Relaxed structures: Pm-3m YMg(100) on Fddd TiSi2(111)

6 cells of YMg(100) on 4 of TiSi2(111), with [010] along [2-1-1]; the film is strained by +4.2% and −0.4% in the plane and −2.0% along its normal. The learned potential PET-MAD placed the film on the substrate, for up to three pairs of terminations. DFT then relaxed up to 6 Å on each side of the interface, with the rest of the substrate held and the rest of the film rigid, and the same atoms of each slab alone.

The interface (24 Mg, 64 Si, 32 Ti and 24 Y atoms), relaxed in r2SCAN+rVV10:
144
Lattice="5.956 4.729 0 -7.1139 9.4581 0 0 0 43.2" pbc="T T F"
Si -1.162 3.969 7.325
Si 3.594 3.969 7.325
Si -4.719 8.698 7.325
Si 0.037 8.698 7.325
Si 0.135 2.034 7.903
Si -3.422 6.763 7.903
Si 1.334 6.763 7.903
Si -2.223 11.492 7.903
Ti 1.261 4.309 8.248
Ti -2.296 9.039 8.248
Ti 2.461 9.038 8.248
Ti -1.096 13.767 8.248
Ti -1.121 6.267 9.048
Ti 3.636 6.267 9.048
Ti -4.678 10.996 9.048
Ti 0.079 10.996 9.048
Si -1.075 3.755 9.659
Si 3.681 3.755 9.659
Si -4.632 8.484 9.659
Si 0.124 8.484 9.659
Si 0.089 0.939 10.39
Si -3.468 5.668 10.39
Si 1.288 5.668 10.39
Si -2.269 10.397 10.39
Si 1.218 3.168 10.662
Si -2.339 7.897 10.662
Si 2.418 7.897 10.662
Si -1.139 12.626 10.662
Si -1.183 5.144 11.636
Si 3.574 5.143 11.636
Si -4.74 9.873 11.636
Si 0.017 9.872 11.636
Ti -1.125 2.582 11.946
Ti -4.682 7.311 11.946
Ti 0.074 7.311 11.946
Ti -3.483 12.04 11.946
Ti 1.241 4.511 12.852
Ti -2.316 9.24 12.852
Ti 2.441 9.24 12.852
Ti -1.116 13.969 12.852
Si 1.262 1.989 13.177
Si -2.295 6.718 13.177
Si 2.461 6.718 13.177
Si -1.096 11.447 13.177
Si -1.116 3.903 14.106
Si 3.64 3.903 14.106
Si -4.673 8.632 14.106
Si 0.083 8.632 14.106
Si 0.021 6.131 14.386
Si 4.777 6.131 14.386
Si -3.536 10.86 14.386
Si 1.22 10.86 14.386
Si 1.2 3.315 15.316
Si -2.357 8.044 15.316
Si 2.399 8.044 15.316
Si -1.158 12.773 15.316
Ti -2.337 5.522 15.64
Ti 2.42 5.522 15.64
Ti -5.894 10.251 15.64
Ti -1.137 10.251 15.64
Ti -1.171 2.707 16.556
Ti -4.722 7.437 16.568
Ti 0.03 7.434 16.562
Ti -3.514 12.151 16.591
Si 1.271 9.629 16.849
Si 0.059 4.901 16.876
Si 4.812 4.92 16.902
Si -3.501 9.648 16.966
Si 1.264 2.125 17.816
Si 2.429 6.824 17.83
Si -1.098 11.599 17.83
Si -2.307 6.845 17.852
Si -2.37 4.312 18.101
Si 2.392 4.312 18.091
Si -1.188 9.046 18.092
Si -5.932 9.067 18.078
Si 0.023 6.221 18.948
Si 1.243 10.961 18.906
Si 4.671 6.293 18.988
Si -3.566 10.95 19.249
Ti 0.027 3.738 19.429
Ti 4.736 3.763 19.384
Ti 1.226 8.454 19.41
Ti -3.482 8.395 19.623
Ti 1.071 1.022 20.165
Ti -2.294 5.506 20.236
Ti 2.386 5.542 20.22
Ti -1.003 10.393 20.177
Si -6.04 8.05 20.505
Si -1.094 7.832 20.559
Si 2.391 3.04 20.879
Si 3.51 7.777 20.914
Si -4.607 6.427 21.407
Si 4.918 5.659 21.465
Si 0.129 5.96 21.542
Si -2.154 9.343 22.098
Y 0.839 8.674 22.643
Y -2.096 12.245 22.583
Y -0.01 3.338 22.66
Y -4.834 9.532 22.814
Y -2.324 6.64 23.046
Y 2.722 5.69 23.173
Mg 0.712 11.479 24.636
Mg -0.401 0.628 24.726
Mg 2.545 2.84 24.84
Mg -2.047 9.385 24.768
Mg -2.646 3.731 24.854
Mg 0.15 6.018 24.901
Y -0.057 3.272 26.636
Y 0.563 8.797 26.586
Y -4.824 9.552 26.586
Y -1.842 12.05 26.598
Y 2.907 5.661 26.69
Y -2.517 6.511 26.663
Mg -0.384 0.548 28.487
Mg 2.594 2.912 28.487
Mg -2.755 3.7 28.487
Mg 0.223 6.065 28.487
Mg -5.126 6.853 28.487
Mg -2.148 9.217 28.487
Y -0.08 3.306 30.35
Y 2.898 5.671 30.35
Y -2.452 6.459 30.35
Y 0.526 8.823 30.35
Y -4.823 9.611 30.35
Y -1.845 11.976 30.35
Mg -0.382 0.548 32.178
Mg 2.596 2.912 32.178
Mg -2.753 3.701 32.178
Mg 0.225 6.065 32.178
Mg -5.124 6.853 32.178
Mg -2.146 9.218 32.178
Y -0.079 3.304 34.051
Y 2.899 5.669 34.051
Y -2.45 6.457 34.051
Y 0.528 8.821 34.051
Y -4.822 9.61 34.051
Y -1.844 11.974 34.051
Mg -0.38 0.544 35.938
Mg 2.598 2.909 35.938
Mg -2.751 3.697 35.938
Mg 0.227 6.061 35.938
Mg -5.122 6.849 35.938
Mg -2.144 9.214 35.938

The strained slab of Pm-3m YMg(100) alone (24 Mg and 24 Y atoms), relaxed in r2SCAN+rVV10:
48
Lattice="5.956 4.729 0 -7.1139 9.4581 0 0 0 26.88" pbc="T T F"
Y -0.082 3.268 6.971
Y 2.895 5.635 6.973
Y -2.455 6.424 6.975
Y 0.526 8.784 6.977
Y -4.829 9.579 6.971
Y -1.847 11.946 6.972
Mg 2.592 2.877 8.75
Mg -0.386 0.517 8.754
Mg -2.753 3.667 8.755
Mg 0.218 6.026 8.754
Mg -5.131 6.821 8.751
Mg -2.151 9.19 8.751
Y -0.084 3.268 10.605
Y 2.89 5.632 10.601
Y -2.459 6.426 10.601
Y 0.52 8.788 10.601
Y -4.831 9.579 10.601
Y -1.854 11.944 10.604
Mg 2.588 2.877 12.458
Mg 5.566 5.241 12.458
Mg 0.217 6.03 12.458
Mg 3.195 8.394 12.458
Mg -2.154 9.182 12.458
Mg 0.824 11.547 12.458
Y -0.086 3.271 14.321
Y 2.892 5.635 14.321
Y -2.458 6.424 14.321
Y 0.521 8.788 14.321
Y -4.829 9.576 14.321
Y -1.851 11.941 14.321
Mg 2.591 2.877 16.149
Mg 5.569 5.242 16.149
Mg 0.219 6.03 16.149
Mg 3.197 8.394 16.149
Mg -2.152 9.183 16.149
Mg 0.826 11.547 16.149
Y -0.085 3.269 18.022
Y 2.893 5.634 18.022
Y -2.456 6.422 18.022
Y 0.522 8.786 18.022
Y -4.827 9.575 18.022
Y -1.85 11.939 18.022
Mg 2.592 2.873 19.909
Mg 5.571 5.238 19.909
Mg 0.221 6.026 19.909
Mg 3.199 8.391 19.909
Mg -2.15 9.179 19.909
Mg 0.828 11.543 19.909

The interface (24 Mg, 64 Si, 32 Ti and 24 Y atoms), relaxed in r2SCAN+rVV10:
144
Lattice="5.956 4.729 0 -7.1139 9.4581 0 0 0 40.96" pbc="T T F"
Si -1.162 3.969 6.576
Si 3.594 3.969 6.576
Si -4.719 8.698 6.576
Si 0.037 8.698 6.576
Si 0.135 2.034 7.154
Si -3.422 6.763 7.154
Si 1.334 6.763 7.154
Si -2.223 11.492 7.154
Ti 1.261 4.309 7.499
Ti -2.296 9.039 7.499
Ti 2.461 9.038 7.499
Ti -1.096 13.767 7.499
Ti -1.121 6.267 8.299
Ti 3.636 6.267 8.299
Ti -4.678 10.996 8.299
Ti 0.079 10.996 8.299
Si -1.075 3.755 8.91
Si 3.681 3.755 8.91
Si -4.632 8.484 8.91
Si 0.124 8.484 8.91
Si 0.089 0.939 9.641
Si -3.468 5.668 9.641
Si 1.288 5.668 9.641
Si -2.269 10.397 9.641
Si 1.218 3.168 9.913
Si -2.339 7.897 9.913
Si 2.418 7.897 9.913
Si -1.139 12.626 9.913
Si -1.183 5.144 10.887
Si 3.574 5.143 10.887
Si -4.74 9.873 10.887
Si 0.017 9.872 10.887
Ti -1.125 2.582 11.197
Ti -4.682 7.311 11.197
Ti 0.074 7.311 11.197
Ti -3.483 12.04 11.197
Ti 1.241 4.511 12.104
Ti -2.316 9.24 12.104
Ti 2.441 9.24 12.104
Ti -1.116 13.969 12.104
Si 1.262 1.989 12.428
Si -2.295 6.718 12.428
Si 2.461 6.718 12.428
Si -1.096 11.447 12.428
Si -1.116 3.903 13.357
Si 3.64 3.903 13.357
Si -4.673 8.632 13.357
Si 0.083 8.632 13.357
Si 0.021 6.131 13.637
Si 4.777 6.131 13.637
Si -3.536 10.86 13.637
Si 1.22 10.86 13.637
Si 1.2 3.315 14.566
Si -2.357 8.044 14.566
Si 2.399 8.044 14.566
Si -1.158 12.773 14.566
Ti -2.337 5.522 14.891
Ti 2.42 5.522 14.891
Ti -5.894 10.251 14.891
Ti -1.137 10.251 14.891
Ti -1.168 2.725 15.804
Ti -4.717 7.424 15.82
Ti 0.035 7.445 15.835
Ti -3.519 12.164 15.812
Si 0.071 4.92 16.144
Si 4.806 4.92 16.086
Si -3.501 9.637 16.139
Si 1.267 9.632 16.147
Si 1.249 2.126 17.06
Si -2.311 6.848 17.111
Si 2.445 6.862 17.1
Si -1.141 11.561 17.074
Si 2.369 4.321 17.322
Si -2.371 4.371 17.338
Si -5.951 9.03 17.292
Si -1.19 9.064 17.387
Si -1.13 1.502 18.161
Si 1.154 10.985 18.238
Si 0.057 6.264 18.262
Si -3.557 10.949 18.269
Ti -2.385 13.204 18.568
Ti 0.023 3.746 18.701
Ti -3.572 8.441 18.69
Ti 1.216 8.512 18.724
Ti -5.951 10.278 19.383
Ti 2.522 5.504 19.505
Ti -2.276 5.583 19.599
Si 3.58 7.808 19.573
Ti -1.27 10.364 19.566
Si 2.32 3.02 19.779
Si -0.083 12.569 19.826
Si -1.025 7.791 19.921
Si 4.864 5.897 20.641
Si 0.287 5.653 20.711
Si -3.699 10.108 20.746
Si 1.345 10.643 20.699
Mg -2.66 12.726 21.439
Mg 2.033 7.411 21.688
Mg -2.948 7.721 21.687
Mg -1.133 3.883 21.873
Mg 1.292 1.624 22.018
Mg -0.438 9.485 22.127
Y -5.828 7.919 22.954
Y 1.809 4.326 23.246
Y -0.549 6.78 23.407
Y -3.064 10.387 23.527
Y -3.62 5.043 23.559
Y 4.641 6.114 23.558
Mg 1.414 1.291 25.227
Mg -0.904 4.229 25.282
Mg 2.074 6.87 25.31
Mg -3.257 7.666 25.276
Mg -0.359 9.878 25.257
Mg -2.647 13.001 25.303
Y -1.213 1.64 27.152
Y 1.765 4.005 27.152
Y -3.584 4.793 27.152
Y -0.606 7.157 27.152
Y -5.956 7.946 27.152
Y -2.978 10.31 27.152
Mg 1.462 1.246 29.015
Mg 4.44 3.611 29.015
Mg -0.91 4.399 29.015
Mg 2.068 6.763 29.015
Mg -3.281 7.552 29.015
Mg -0.303 9.916 29.015
Y -1.215 1.641 30.87
Y 1.763 4.005 30.87
Y -3.586 4.793 30.87
Y -0.608 7.158 30.87
Y -5.957 7.946 30.87
Y -2.979 10.311 30.87
Mg 1.464 1.249 32.724
Mg 4.442 3.613 32.724
Mg -0.907 4.402 32.724
Mg 2.071 6.766 32.724
Mg -3.278 7.554 32.724
Mg -0.3 9.919 32.724
Y -1.211 1.64 34.5
Y 1.767 4.004 34.5
Y -3.582 4.792 34.5
Y -0.604 7.157 34.5
Y -5.954 7.945 34.5
Y -2.976 10.309 34.5

The strained slab of Pm-3m YMg(100) alone (24 Mg and 24 Y atoms), relaxed in r2SCAN+rVV10:
48
Lattice="5.956 4.729 0 -7.1139 9.4581 0 0 0 26.88" pbc="T T F"
Mg 1.433 1.246 6.906
Mg 4.41 3.611 6.906
Mg -0.939 4.399 6.906
Mg 2.039 6.763 6.906
Mg -3.31 7.552 6.906
Mg -0.332 9.916 6.906
Y 1.735 4.005 8.839
Y 4.713 6.37 8.839
Y -0.636 7.158 8.839
Y 2.342 9.522 8.839
Y -3.007 10.311 8.839
Y -0.029 12.675 8.839
Mg 1.432 1.247 10.711
Mg 4.41 3.611 10.711
Mg -0.94 4.399 10.711
Mg 2.038 6.764 10.711
Mg -3.311 7.552 10.711
Mg -0.333 9.917 10.711
Y 1.734 4.006 12.56
Y 4.712 6.37 12.56
Y -0.637 7.158 12.56
Y 2.341 9.523 12.56
Y -3.009 10.311 12.56
Y -0.031 12.675 12.56
Mg 1.431 1.247 14.423
Mg 4.409 3.611 14.423
Mg -0.941 4.4 14.423
Mg 2.037 6.764 14.423
Mg -3.312 7.552 14.423
Mg -0.334 9.917 14.423
Y 1.733 4.006 16.278
Y 4.711 6.37 16.278
Y -0.639 7.159 16.278
Y 2.339 9.523 16.278
Y -3.01 10.311 16.278
Y -0.032 12.676 16.278
Mg 1.433 1.25 18.132
Mg 4.411 3.614 18.132
Mg -0.938 4.402 18.132
Mg 2.04 6.767 18.132
Mg -3.309 7.555 18.132
Mg -0.331 9.919 18.132
Y 1.736 4.005 19.908
Y 4.714 6.369 19.908
Y -0.635 7.157 19.908
Y 2.343 9.522 19.908
Y -3.007 10.31 19.908
Y -0.029 12.675 19.908
